Relaxed structures from a DFT study of the aqueous equilibrium [Hg(H2O)6]²⁺ + C3H3N2⁻ ⇌ [Hg(C3H4N2)(OH)(H2O)2]⁺ + 3 H2O; ligand, in any protonation state: pyrazole

They can include metastable forms and fragments. Learned potentials proposed many of the starting structures.

A dissolved species (3 C, 5 H, 1 Hg, 2 N and 1 O atoms, charge +1, singlet), relaxed in B3LYP-D4 in a continuum of water:
12
pbc="F F F"
Hg 1.068 1.747 -0.858
C -1.068 0.19 0.707
C -1.386 -1.115 1.098
C -0.361 -1.911 0.592
N 0.498 -1.106 -0.053
N 0.082 0.175 0.009
H -1.591 1.128 0.884
H -2.25 -1.438 1.673
H -0.183 -2.984 0.645
O 2.048 3.294 -1.611
H 1.358 -1.356 -0.54
H 1.784 3.375 -2.544

A dissolved species (3 C, 7 H, 1 Hg, 2 N and 2 O atoms, charge +1, singlet), relaxed in B3LYP-D4 in a continuum of water:
15
pbc="F F F"
Hg 0.046 1.433 -1.107
C -1.465 -0.827 2.098
C -0.303 -1.569 1.903
C 0.357 -0.949 0.836
N -0.368 0.102 0.415
N -1.468 0.164 1.19
H -2.282 -0.931 2.81
H 0.023 -2.442 2.461
H 1.3 -1.193 0.352
O 0.425 2.744 -2.561
O 2.051 -0.135 -1.966
H -2.17 0.891 1.05
H -0.207 3.475 -2.468
H 2.368 0.239 -2.804
H 1.692 -1.003 -2.21

A dissolved species with 12 outer waters (3 C, 31 H, 1 Hg, 2 N and 14 O atoms, charge +1, singlet), relaxed in B3LYP-D4 in a continuum of water:
51
pbc="F F F"
Hg -0.122 0.171 1.631
C -2.518 -1.284 4.756
C -1.463 -2.172 4.965
C -0.511 -1.845 3.991
N -0.974 -0.824 3.25
N -2.189 -0.493 3.723
H -3.471 -1.163 5.268
H -1.394 -2.951 5.719
H 0.464 -2.278 3.782
O 0.504 1.434 0.167
O 1.83 -1.516 1.604
H -2.727 0.29 3.273
H -0.204 2.107 0.127
H 2.675 -1.005 1.558
H 1.705 -1.927 0.719
O 3.166 1.919 -0.106
H 2.188 1.797 -0.012
H 3.381 1.588 -1.006
O 1.112 -2.616 -0.837
H 1.275 -3.56 -0.983
H 1.482 -2.15 -1.628
O 3.677 0.954 -2.705
H 3.113 1.615 -3.185
H 4.564 1.026 -3.088
O 0.142 0.806 -2.446
H 0.68 0.02 -2.689
H 0.348 0.968 -1.488
O 2.017 -1.194 -2.967
H 2.738 -0.518 -2.913
H 2.096 -1.607 -3.84
O 1.768 2.563 -3.791
H 1.73 3.442 -3.385
H 1.087 2.025 -3.313
O -1.331 -1.708 0.021
H -0.505 -2.121 -0.332
H -1.762 -2.388 0.559
O 4.09 0.035 1.601
H 3.817 0.745 0.96
H 4.873 -0.377 1.206
O -2.4 0.27 -1.566
H -1.555 0.449 -2.046
H -2.159 -0.486 -0.981
O -3.445 1.594 2.465
H -3.011 1.895 1.626
H -4.358 1.388 2.214
O -2.223 2.412 0.146
H -2.359 1.676 -0.505
H -2.642 3.191 -0.249
O -4.426 -0.393 -3.317
H -3.708 -0.139 -2.688
H -5.066 0.333 -3.264

A dissolved species with 12 outer waters (3 C, 29 H, 1 Hg, 2 N and 13 O atoms, charge +1, singlet), relaxed in B3LYP-D4 in a continuum of water:
48
pbc="F F F"
Hg 1.813 -1.012 -0.08
C 0.87 -4.288 2.319
C 2.133 -4.746 1.939
C 2.647 -3.749 1.103
N 1.74 -2.761 0.996
N 0.668 -3.098 1.736
H 0.109 -4.727 2.961
H 2.615 -5.676 2.23
H 3.599 -3.684 0.581
O 1.992 0.764 -0.977
H 1.506 0.717 -1.841
H -0.158 -2.429 1.778
O 3.22 3.979 1.107
H 3.688 3.391 0.462
H 3.243 4.862 0.707
O -1.487 3.355 -0.298
H -1.477 4.27 -0.618
H -0.569 3.171 0.046
O -1.885 1.393 -2.144
H -1.773 2.15 -1.513
H -2.609 1.647 -2.736
O -4.531 -2.235 -1.445
H -5.006 -2.469 -0.632
H -4.465 -3.069 -1.936
O 0.496 0.456 -3.251
H 0.408 -0.501 -3.059
H -0.354 0.839 -2.933
O -2.069 -1.085 -0.943
H -2.949 -1.49 -1.127
H -2.085 -0.185 -1.349
O -0.631 1.201 2.576
H -0.019 1.665 1.957
H -1.487 1.67 2.448
O -1.296 -1.29 1.679
H -1.018 -0.39 1.99
H -1.594 -1.172 0.744
O 4.303 2.121 -0.607
H 4.634 2.457 -1.453
H 3.487 1.602 -0.832
O 0.199 -2.056 -2.042
H -0.687 -1.838 -1.652
H 0.201 -3.013 -2.196
O 0.872 2.565 0.692
H 1.254 1.906 0.054
H 1.626 3.163 0.908
O -2.959 2.629 1.924
H -2.537 2.944 1.09
H -3.68 2.048 1.637

A dissolved species with 12 outer waters (3 C, 33 H, 1 Hg, 2 N and 15 O atoms, charge +1, singlet), relaxed in B3LYP-D4 in a continuum of water:
54
pbc="F F F"
Hg 1.492 0.344 1.503
C 0.012 -2.382 4.302
C 1.321 -2.411 4.782
C 2.03 -1.516 3.97
N 1.192 -0.987 3.064
N -0.026 -1.517 3.277
H -0.885 -2.912 4.617
H 1.708 -3.001 5.608
H 3.079 -1.227 3.985
O 1.785 1.788 0.131
O 2.376 -1.786 0.136
H -0.792 -1.23 2.641
H 1.225 1.52 -0.643
H 2.528 -1.684 -0.831
H 1.601 -2.39 0.204
O -1.206 -0.314 1.149
H -1.045 -0.762 0.295
H -1.907 0.351 0.938
O 2.727 -1.596 -2.63
H 3.545 -1.984 -2.976
H 2.733 -0.641 -2.919
O 4.126 1.956 -1.174
H 4.378 2.89 -1.218
H 3.312 1.931 -0.601
O 0.307 3.969 0.723
H 0.925 3.206 0.557
H 0.813 4.764 0.498
O -1.013 -1.384 -1.46
H -1.973 -1.238 -1.64
H -0.618 -1.841 -2.247
O 0.319 -2.562 -3.509
H 0.315 -3.529 -3.45
H 1.232 -2.29 -3.239
O 2.565 1.01 -3.283
H 1.668 1.141 -2.9
H 3.173 1.414 -2.62
O -5.091 2.523 1.779
H -5.992 2.308 1.489
H -5.053 2.214 2.698
O -1.546 3.17 -1.091
H -1.883 3.891 -1.645
H -0.905 3.582 -0.453
O 0.119 1.133 -1.967
H -0.311 0.268 -1.768
H -0.548 1.83 -1.778
O -3.134 1.36 0.202
H -2.652 2.094 -0.25
H -3.833 1.776 0.757
O -3.631 -0.601 -1.661
H -4.287 -1.221 -1.31
H -3.55 0.107 -0.974
O 0.078 -3.381 0.194
H -0.459 -2.745 -0.327
H -0.342 -3.408 1.067
